Relaxed structures from a DFT study of the (11-23) twin boundary in WC-type TaN

They can include metastable forms and reference structures, such as a clean host or a free molecule. Learned potentials proposed many of the starting structures, and made any amorphous part.

One form of the boundary (32 N and 32 Ta atoms), relaxed in r2SCAN:
64
Lattice="5.0862 0 0 -2.5431 5.2653 0 0 0 27.246" pbc="T T T"
Ta -0.503 3.808 0.199
N 0.343 1.793 0.596
Ta 2.039 5.034 0.998
N 2.887 3.022 1.396
Ta 2.046 0.995 1.82
N 0.335 4.275 2.222
Ta -0.511 2.246 2.613
N 0.327 0.23 3.001
Ta 2.043 3.453 3.396
N 2.925 1.456 3.719
Ta -0.511 4.796 4.334
N 0.276 2.777 4.493
Ta 4.687 0.739 5.096
N 2.873 3.96 5.248
N 1.283 0.907 6.243
Ta 1.34 3.214 6.187
Ta 2.94 0.753 7.344
N 2.273 2.866 7.947
Ta -2.083 4.903 8.104
N -0.378 1.56 8.684
Ta 0.505 3.575 8.995
N 2.218 0.339 9.413
Ta 3.065 2.36 9.793
N 2.202 4.38 10.185
Ta 0.504 1.11 10.591
N -0.345 3.131 11.012
Ta 0.501 5.146 11.404
N 2.203 1.906 11.813
Ta 3.046 3.921 12.212
N 4.741 0.672 12.611
Ta 0.506 2.689 13.015
N -0.342 4.703 13.417
Ta 3.046 1.457 13.822
N 2.2 3.472 14.219
Ta 0.504 0.231 14.621
N -0.344 2.244 15.019
Ta 0.497 4.27 15.443
N 2.208 0.991 15.845
Ta 3.054 3.019 16.236
N 2.217 5.035 16.624
Ta 0.5 1.812 17.019
N -0.382 3.809 17.342
Ta 3.054 0.469 17.957
N 2.267 2.488 18.116
Ta -2.144 4.527 18.719
N -0.33 1.305 18.871
Ta 1.203 2.051 19.81
N 1.26 4.358 19.866
Ta -0.397 4.512 20.967
N 0.27 2.4 21.57
Ta 4.626 0.363 21.727
N 2.921 3.705 22.307
Ta 2.038 1.69 22.618
N 0.325 4.926 23.036
Ta -0.522 2.906 23.416
N 0.341 0.885 23.808
Ta 2.039 4.155 24.214
N 2.888 2.134 24.635
Ta 2.042 0.119 25.027
N 0.341 3.359 25.436
Ta -0.503 1.345 25.835
N -2.198 4.593 26.234
Ta 2.037 2.577 26.638
N 2.885 0.563 27.04

One form of the boundary (30 N and 30 Ta atoms), relaxed in r2SCAN:
60
Lattice="5.0862 0 0 -2.5431 5.2653 0 0 0 26.094" pbc="T T T"
Ta 3.33 3.247 0.227
N 4.177 1.234 0.623
Ta 0.788 4.475 1.028
N 1.632 2.462 1.431
Ta 0.794 0.438 1.834
N -0.922 3.703 2.244
Ta 3.326 1.679 2.647
N 1.636 4.938 3.018
Ta 0.777 2.902 3.452
N 1.677 0.878 3.727
Ta -1.779 4.174 4.278
N -0.973 2.177 4.589
Ta 3.216 0.136 5.095
N 1.56 3.541 5.291
Ta 0 2.691 6.345
N -1.56 3.541 7.398
Ta 1.87 0.136 7.594
N 0.973 2.177 8.101
Ta 1.779 4.174 8.412
N 3.409 0.878 8.963
Ta -0.777 2.902 9.238
N -1.636 4.938 9.672
Ta 1.76 1.679 10.043
N 0.922 3.703 10.445
Ta 4.292 0.438 10.855
N 3.454 2.462 11.259
Ta -0.788 4.475 11.662
N 0.909 1.234 12.067
Ta 1.756 3.247 12.463
N 3.45 0 12.868
Ta -0.787 2.018 13.274
N -1.634 4.031 13.67
Ta 1.755 0.79 14.075
N 0.911 2.803 14.478
Ta 1.749 4.827 14.881
N 3.465 1.563 15.291
Ta -0.783 3.586 15.694
N 0.907 0.327 16.065
Ta 1.766 2.363 16.499
N 0.866 4.388 16.774
Ta 4.322 1.091 17.325
N 3.516 3.089 17.636
Ta -0.673 5.129 18.142
N 0.983 1.724 18.338
Ta 2.543 2.574 19.392
N 4.103 1.724 20.445
Ta 0.673 5.129 20.641
N 1.57 3.089 21.148
Ta 0.765 1.091 21.459
N -0.866 4.388 22.01
Ta 3.32 2.363 22.285
N 4.179 0.327 22.719
Ta 0.783 3.586 23.09
N 1.621 1.563 23.492
Ta -1.749 4.827 23.902
N -0.911 2.803 24.306
Ta 3.332 0.79 24.709
N 1.634 4.031 25.114
Ta 0.787 2.018 25.51
N 1.636 0 25.915

One form of the boundary (60 N and 60 Ta atoms), relaxed in r2SCAN:
120
Lattice="7.6293 5.2653 0 -2.5431 5.2653 0 0 0 25.8442" pbc="T T T"
Ta 3.353 8.566 -0.002
N 1.656 1.281 0.394
N 4.2 6.55 0.393
Ta -1.733 4.52 0.803
Ta 3.352 4.525 0.794
N -0.889 2.513 1.208
N 1.655 7.778 1.19
Ta 0.819 5.746 1.608
Ta 5.902 5.756 1.62
N 1.644 3.753 2.013
N 4.187 9.032 2.02
Ta 0.805 1.728 2.416
Ta 3.345 7.004 2.406
N -0.888 4.989 2.805
N 4.183 4.995 2.799
Ta 3.337 2.931 3.187
Ta 5.898 8.227 3.228
N 1.704 6.187 3.495
N 6.799 6.206 3.524
Ta 0.798 4.222 4.091
Ta 5.87 4.279 4.094
N 1.591 2.222 4.34
N 4.106 7.552 4.287
Ta -1.762 5.449 4.866
Ta 3.33 5.456 4.882
N 4.155 3.478 5.012
N -0.95 3.58 5.124
N 5.129 5.751 5.939
Ta 2.705 2.639 6.017
Ta 5.048 7.924 6.067
N 3.465 8.666 7.094
Ta 6.682 5.422 7.17
Ta 1.727 5.306 7.268
N 0.94 7.371 7.803
N 6.042 7.469 7.818
Ta -0.835 4.22 8.002
Ta 4.294 4.132 8.05
N 0.848 0.855 8.6
N 3.381 6.072 8.576
Ta 1.734 2.838 8.881
Ta 4.279 8.112 8.911
N 0.886 4.882 9.298
N 5.988 4.895 9.319
Ta -0.794 1.65 9.691
Ta 1.738 6.886 9.693
N 3.435 3.643 10.078
N -1.648 3.673 10.106
Ta -0.817 5.658 10.499
Ta 4.276 5.652 10.497
N 0.885 2.417 10.909
N 3.432 7.676 10.91
Ta 1.732 4.418 11.301
Ta 4.278 9.696 11.314
N 0.886 6.446 11.712
N 5.975 6.456 11.715
Ta -0.809 3.203 12.117
Ta 4.278 3.196 12.108
N -1.656 5.217 12.521
N 3.429 5.213 12.51
Ta 1.733 1.965 12.921
Ta 4.277 7.234 12.919
N 0.887 3.98 13.315
N 3.43 9.25 13.316
Ta 1.734 6.005 13.716
Ta 6.82 6.011 13.725
N 3.431 2.753 14.112
N 5.976 8.018 14.13
Ta -0.816 4.774 14.542
Ta 4.268 4.784 14.53
N 0.899 1.499 14.942
N 3.443 6.778 14.935
Ta 1.742 3.526 15.328
Ta 4.281 8.803 15.338
N 0.903 5.536 15.722
N 5.974 5.542 15.727
Ta 1.749 7.6 16.109
Ta -0.812 2.304 16.15
N -1.713 4.325 16.446
N 3.382 4.344 16.417
Ta -0.784 6.252 17.016
Ta 4.288 6.309 17.013
N 0.98 2.978 17.209
N 3.495 8.309 17.262
Ta 1.756 5.075 17.804
Ta 6.849 5.082 17.788
N 0.931 7.053 17.934
N 6.036 6.951 18.046
N -0.043 4.78 18.861
Ta 2.382 7.892 18.939
Ta 0.038 2.606 18.989
N 1.622 1.865 20.016
Ta -1.596 5.108 20.092
Ta 3.36 5.224 20.19
N -0.956 3.061 20.74
N 4.146 3.16 20.725
Ta 5.921 6.311 20.924
Ta 0.792 6.399 20.973
N 1.705 4.459 21.498
N 4.239 9.676 21.522
Ta 0.807 2.419 21.833
Ta 3.353 7.693 21.803
N -0.902 5.636 22.241
N 4.201 5.649 22.22
Ta 3.348 3.645 22.615
Ta 5.88 8.881 22.613
N 1.651 6.888 23
N 6.734 6.858 23.028
Ta 0.811 4.879 23.42
Ta 5.903 4.872 23.421
N 1.654 2.854 23.832
N 4.201 8.113 23.831
Ta 0.808 0.835 24.236
Ta 3.355 6.112 24.223
N -0.889 4.075 24.637
N 4.2 4.085 24.634
Ta 0.808 7.334 25.03
Ta 5.896 7.327 25.039
N 1.657 5.318 25.432
N 6.742 5.314 25.443
Ta 0.809 3.297 25.841

The cleaved cell (32 N and 32 Ta atoms, net moment 1.5 μB), relaxed in r2SCAN:
64
Lattice="5.0862 0 0 -2.5431 5.2653 0 0 0 40.246" pbc="T T F"
N -0.52 4.512 6.927
Ta 3.134 0.77 7.279
Ta -2.104 4.927 8.058
N -0.423 1.64 8.53
Ta 0.412 3.66 8.783
N 2.188 0.449 9.265
Ta 2.993 2.467 9.647
N 2.155 4.477 10.064
Ta 0.461 1.227 10.442
N -0.376 3.244 10.837
Ta 0.465 5.247 11.248
N 2.159 2.005 11.661
Ta 3.001 4.026 12.052
N 4.695 0.781 12.458
Ta 0.462 2.799 12.861
N -0.388 4.81 13.26
Ta 3.001 1.565 13.666
N 2.154 3.58 14.063
Ta 0.46 0.34 14.466
N -0.388 2.352 14.862
Ta 0.452 4.38 15.287
N 2.163 1.101 15.688
Ta 3.009 3.128 16.077
N 2.171 5.142 16.474
Ta 0.457 1.923 16.862
N -0.428 3.922 17.191
Ta 3.011 0.583 17.797
N 2.226 2.598 17.957
Ta -2.173 4.645 18.553
N -0.367 1.415 18.716
Ta 1.171 2.156 19.653
N 1.224 4.457 19.714
Ta -0.442 4.609 20.821
N 0.239 2.488 21.414
Ta 4.603 0.454 21.568
N 2.898 3.796 22.144
Ta 2.009 1.779 22.459
N 0.3 5.014 22.869
Ta -0.546 2.995 23.26
N 0.315 0.974 23.652
Ta 2.015 4.245 24.053
N 2.863 2.223 24.476
Ta 2.017 0.209 24.867
N 0.317 3.448 25.279
Ta -0.527 1.433 25.675
N -2.224 4.681 26.074
Ta 2.013 2.665 26.479
N 2.861 0.647 26.882
Ta -0.53 3.893 27.285
N 0.323 1.877 27.687
Ta 2.015 5.127 28.086
N 2.86 3.105 28.475
Ta 2.014 1.08 28.9
N 0.3 4.342 29.305
Ta -0.527 2.316 29.706
N 0.332 0.299 30.091
Ta 2.004 3.571 30.467
N 2.834 1.561 30.891
Ta -0.532 4.758 31.393
N 0.34 2.736 31.604
Ta 4.591 0.685 32.156
N 2.807 4.032 32.386
Ta 1.975 2.085 32.82
N 3.016 0.558 33.319

One form of the boundary (32 N and 32 Ta atoms, net moment 1.5 μB), relaxed in r2SCAN:
64
Lattice="5.0862 0 0 -2.5431 5.2653 0 0 0 27.2378" pbc="T T T"
Ta -0.491 3.797 0.202
N 0.355 1.782 0.6
Ta 2.05 5.023 1.003
N 2.898 3.01 1.399
Ta 2.058 0.983 1.823
N 0.346 4.262 2.224
Ta -0.5 2.235 2.614
N 0.34 0.221 3.012
Ta 2.053 3.44 3.399
N 2.939 1.439 3.728
Ta -0.502 4.778 4.332
N 0.284 2.764 4.493
Ta 4.68 0.717 5.089
N 2.876 3.947 5.253
Ta 1.338 3.207 6.19
N 1.284 0.907 6.252
Ta 2.953 0.754 7.358
N 2.267 2.876 7.951
Ta -2.095 4.909 8.104
N -0.391 1.568 8.679
Ta 0.497 3.586 8.995
N 2.206 0.351 9.403
Ta 3.054 2.37 9.796
N 2.191 4.39 10.186
Ta 0.492 1.12 10.59
N -0.356 3.142 11.012
Ta 0.489 5.155 11.403
N 2.19 1.916 11.812
Ta 3.034 3.932 12.212
N 4.729 0.683 12.609
Ta 0.495 2.7 13.015
N -0.355 4.714 13.417
Ta 3.034 1.468 13.821
N 2.188 3.484 14.219
Ta 0.493 0.243 14.622
N -0.355 2.255 15.018
Ta 0.485 4.282 15.442
N 2.197 1.003 15.843
Ta 3.043 3.03 16.233
N 2.203 5.044 16.631
Ta 0.49 1.826 17.018
N -0.396 3.827 17.347
Ta 3.045 0.487 17.951
N 2.259 2.501 18.112
Ta -2.137 4.548 18.708
N -0.333 1.318 18.872
Ta 1.205 2.059 19.809
N 1.259 4.359 19.87
Ta -0.41 4.511 20.977
N 0.276 2.39 21.57
Ta 4.638 0.356 21.723
N 2.934 3.697 22.298
Ta 2.046 1.68 22.614
N 0.337 4.915 23.022
Ta -0.51 2.896 23.415
N 0.352 0.875 23.805
Ta 2.051 4.145 24.209
N 2.899 2.124 24.631
Ta 2.054 0.11 25.022
N 0.353 3.349 25.431
Ta -0.491 1.333 25.831
N -2.186 4.582 26.228
Ta 2.049 2.566 26.633
N 2.898 0.551 27.036

One form of the boundary (30 N and 30 Ta atoms, net moment 1.8 μB), relaxed in r2SCAN:
60
Lattice="5.0862 0 0 -2.5431 5.2653 0 0 0 26.0557" pbc="T T T"
Ta 3.325 3.247 0.231
N 4.171 1.234 0.627
Ta 0.783 4.475 1.032
N 1.627 2.462 1.434
Ta 0.789 0.438 1.84
N -0.929 3.704 2.249
Ta 3.32 1.678 2.65
N 1.632 4.94 3.027
Ta 0.772 2.901 3.453
N 1.672 0.879 3.731
Ta -1.785 4.175 4.284
N -0.978 2.179 4.587
Ta 3.213 0.131 5.102
N 1.554 3.53 5.291
Ta 0 2.684 6.339
N -1.554 3.53 7.387
Ta 1.874 0.131 7.576
N 0.978 2.179 8.091
Ta 1.785 4.175 8.395
N 3.415 0.879 8.947
Ta -0.772 2.901 9.226
N -1.632 4.94 9.652
Ta 1.766 1.678 10.028
N 0.929 3.704 10.43
Ta 4.297 0.438 10.839
N 3.459 2.462 11.245
Ta -0.783 4.475 11.647
N 0.915 1.234 12.052
Ta 1.761 3.247 12.448
N 3.455 0 12.853
Ta -0.782 2.018 13.259
N -1.628 4.031 13.655
Ta 1.76 0.79 14.06
N 0.916 2.803 14.461
Ta 1.754 4.827 14.867
N 3.472 1.561 15.276
Ta -0.777 3.587 15.678
N 0.912 0.326 16.055
Ta 1.771 2.364 16.481
N 0.871 4.386 16.759
Ta 4.328 1.09 17.311
N 3.522 3.087 17.615
Ta -0.67 5.134 18.13
N 0.989 1.735 18.319
Ta 2.543 2.581 19.367
N 4.097 1.735 20.415
Ta 0.67 5.134 20.604
N 1.565 3.087 21.119
Ta 0.758 1.09 21.423
N -0.871 4.386 21.975
Ta 3.315 2.364 22.254
N 4.175 0.326 22.68
Ta 0.777 3.587 23.056
N 1.614 1.561 23.458
Ta -1.754 4.827 23.867
N -0.916 2.803 24.273
Ta 3.326 0.79 24.675
N 1.628 4.031 25.08
Ta 0.782 2.018 25.476
N 1.631 0 25.881

One form of the boundary (32 N and 32 Ta atoms), relaxed in r2SCAN:
64
Lattice="5.0862 0 0 -2.5431 5.2653 0 0 0 27.0121" pbc="T T T"
Ta 0.329 3.564 0.297
N 1.175 1.549 0.685
Ta -2.213 4.784 1.111
N 3.713 2.784 1.504
Ta 2.882 0.762 1.897
N 1.172 4.012 2.317
Ta 0.314 2.004 2.695
N -1.353 5.246 3.098
Ta 2.831 3.183 3.59
N 3.752 1.219 3.765
Ta 0.361 4.545 4.372
N 1.004 2.539 4.702
Ta 0.325 0.454 5.074
N -1.384 3.836 5.409
N 3.763 0.323 6.246
Ta -0.416 2.583 6.611
Ta 2.208 0.993 7.35
N 1.338 3.018 7.823
Ta 2.178 5.007 8.101
N 3.918 1.819 8.574
Ta -0.312 3.823 9.021
N 1.361 0.573 9.374
Ta 2.212 2.581 9.768
N 1.383 4.611 10.184
Ta -0.328 1.344 10.575
N -1.183 3.367 11.001
Ta 2.211 0.129 11.39
N 1.365 2.145 11.783
Ta 2.215 4.163 12.196
N 3.911 0.911 12.593
Ta -0.328 2.928 12.997
N -1.179 4.947 13.395
Ta 2.214 1.701 13.803
N 1.368 3.716 14.192
Ta 4.756 0.481 14.617
N -1.17 2.481 15.01
Ta -0.339 4.503 15.403
N 1.371 1.253 15.823
Ta 2.229 3.261 16.201
N 3.896 0.019 16.604
Ta -0.288 2.083 17.096
N -1.209 4.046 17.271
Ta 2.182 0.72 17.878
N 1.539 2.726 18.208
Ta 2.218 4.812 18.58
N 3.927 1.429 18.915
N -1.22 4.943 19.752
Ta 2.959 2.683 20.117
Ta 0.336 4.273 20.856
N 1.205 2.247 21.329
Ta 0.365 0.258 21.607
N -1.375 3.446 22.08
Ta 2.855 1.443 22.527
N 1.182 4.692 22.88
Ta 0.331 2.684 23.274
N 1.16 0.654 23.69
Ta 2.871 3.922 24.081
N 3.726 1.899 24.507
Ta 0.332 5.136 24.896
N 1.179 3.12 25.289
Ta 0.328 1.102 25.702
N -1.368 4.355 26.099
Ta 2.871 2.337 26.503
N 3.722 0.318 26.901

One form of the boundary (60 N and 60 Ta atoms, net moment 1.9 μB), relaxed in r2SCAN:
120
Lattice="7.6293 5.2653 0 -2.5431 5.2653 0 0 0 25.8324" pbc="T T T"
Ta 0.805 3.304 -0.002
Ta 3.349 8.572 -0.001
N 1.652 1.287 0.394
N 4.196 6.557 0.394
Ta -1.738 4.526 0.802
Ta 3.349 4.533 0.797
N -0.894 2.518 1.207
N 1.651 7.784 1.193
Ta 0.814 5.754 1.608
Ta 5.898 5.762 1.619
N 1.639 3.76 2.013
N 4.183 9.037 2.017
Ta 0.801 1.733 2.415
Ta 3.339 7.012 2.408
N -0.892 4.996 2.803
N 4.184 5.004 2.802
Ta 3.33 2.939 3.191
Ta 5.891 8.234 3.226
N 1.699 6.193 3.502
N 6.796 6.21 3.523
Ta 0.788 4.226 4.088
Ta 5.863 4.289 4.104
N 1.582 2.229 4.34
N 4.097 7.564 4.287
Ta -1.774 5.45 4.861
Ta 3.301 5.456 4.882
N 4.139 3.482 5.023
N -0.958 3.581 5.12
N 5.143 5.75 5.911
Ta 2.68 2.656 6.022
Ta 5.051 7.923 6.06
N 3.463 8.658 7.089
Ta 6.676 5.418 7.158
Ta 1.733 5.3 7.257
N 0.94 7.365 7.792
N 6.043 7.461 7.811
Ta 4.299 4.119 8.05
Ta -0.832 4.211 8.003
N 0.852 0.848 8.593
N 3.387 6.066 8.57
Ta 1.735 2.832 8.878
Ta 4.281 8.103 8.905
N 0.891 4.874 9.293
N 5.991 4.886 9.315
Ta -0.791 1.643 9.685
Ta 1.742 6.878 9.688
N 3.439 3.635 10.072
N -1.644 3.667 10.097
Ta 4.279 5.645 10.493
Ta -0.813 5.653 10.494
N 0.888 2.409 10.905
N 3.436 7.669 10.904
Ta 1.735 4.413 11.297
Ta 4.282 9.689 11.308
N 0.891 6.439 11.707
N 5.979 6.449 11.708
Ta -0.805 3.197 12.111
Ta 4.282 3.189 12.103
N -1.652 5.21 12.515
N 3.433 5.207 12.506
Ta 1.737 1.958 12.916
Ta 4.281 7.227 12.914
N 0.89 3.974 13.311
N 3.434 9.243 13.311
Ta 1.737 5.998 13.713
Ta 6.824 6.005 13.718
N 3.435 2.747 14.109
N 5.98 8.012 14.123
Ta -0.812 4.769 14.536
Ta 4.272 4.777 14.524
N 0.903 1.494 14.933
N 3.447 6.771 14.929
Ta 1.747 3.519 15.324
Ta 4.285 8.797 15.331
N 0.902 5.527 15.719
N 5.978 5.534 15.719
Ta -0.804 2.297 16.142
Ta 1.756 7.591 16.108
N -1.709 4.32 16.439
N 3.387 4.338 16.418
Ta -0.776 6.241 17.021
Ta 4.298 6.305 17.004
N 0.989 2.967 17.203
N 3.504 8.301 17.256
Ta 1.785 5.075 17.798
Ta 6.86 5.08 17.778
N 0.947 7.049 17.939
N 6.045 6.95 18.036
N -0.057 4.781 18.827
Ta 2.406 7.874 18.938
Ta 0.035 2.608 18.976
N 1.623 1.872 20.005
Ta -1.59 5.112 20.074
Ta 3.353 5.23 20.173
N -0.957 3.069 20.727
N 4.146 3.166 20.708
Ta 5.918 6.32 20.919
Ta 0.787 6.412 20.966
N 1.7 4.465 21.486
N 4.234 9.683 21.509
Ta 0.806 2.428 21.821
Ta 3.352 7.699 21.794
N -0.904 5.645 22.231
N 4.196 5.657 22.209
Ta 3.344 3.652 22.605
Ta 5.877 8.888 22.601
N 1.647 6.895 22.988
N 6.73 6.864 23.013
Ta 0.807 4.886 23.41
Ta 5.899 4.878 23.41
N 1.651 2.862 23.821
N 4.198 8.122 23.821
Ta 0.804 0.842 24.224
Ta 3.351 6.118 24.213
N -0.893 4.082 24.624
N 4.196 4.092 24.623
Ta 0.804 7.342 25.02
Ta 5.892 7.334 25.027
N 1.653 5.324 25.422
N 6.738 5.321 25.431

The cleaved cell (32 N and 32 Ta atoms, net moment 1.4 μB), relaxed in r2SCAN:
64
Lattice="5.0862 0 0 -2.5431 5.2653 0 0 0 40.2378" pbc="T T F"
N 2.685 4.464 6.83
N 0.296 2.727 7.043
Ta -0.276 0.932 7.63
Ta -0.72 4.225 7.748
Ta 1.88 3.082 8.34
N 1.33 0.835 8.738
Ta 3.087 0.785 9.772
N 2.237 2.866 10.298
Ta -2.081 4.88 10.461
N -0.386 1.579 11.062
Ta 0.482 3.57 11.275
N 2.195 0.35 11.767
Ta 3.044 2.368 12.157
N 2.173 4.374 12.534
Ta 0.485 1.118 12.95
N -0.358 3.142 13.348
Ta 0.482 5.147 13.746
N 2.182 1.909 14.162
Ta 3.027 3.927 14.56
N 4.722 0.679 14.956
Ta 0.488 2.696 15.362
N -0.36 4.711 15.763
Ta 3.027 1.464 16.168
N 2.181 3.48 16.566
Ta 0.487 0.239 16.969
N -0.361 2.251 17.366
Ta 0.478 4.278 17.789
N 2.19 0.999 18.19
Ta 3.036 3.026 18.581
N 2.198 5.04 18.977
Ta 0.484 1.822 19.366
N -0.401 3.821 19.693
Ta 3.04 0.481 20.3
N 2.254 2.495 20.461
Ta -2.145 4.542 21.057
N -0.339 1.312 21.22
Ta 1.2 2.051 22.157
N 1.253 4.351 22.219
Ta -0.415 4.501 23.324
N 0.269 2.38 23.919
Ta 4.633 0.346 24.072
N 2.928 3.688 24.647
Ta 2.04 1.67 24.963
N 0.331 4.906 25.373
Ta -0.515 2.888 25.764
N 0.346 0.867 26.153
Ta 2.045 4.137 26.558
N 2.893 2.116 26.979
Ta 2.047 0.102 27.373
N 0.352 3.342 27.783
Ta -0.494 1.329 28.176
N -2.195 4.574 28.564
Ta 2.045 2.552 28.991
N 2.875 0.548 29.397
Ta -0.496 3.786 29.795
N 0.364 1.77 30.183
Ta 2.036 5.043 30.557
N 2.865 3.032 30.982
Ta 2.043 0.965 31.483
N 0.372 4.207 31.694
Ta -0.464 2.158 32.247
N 0.295 0.239 32.478
Ta 2.006 3.559 32.91
N 3.045 2.029 33.408
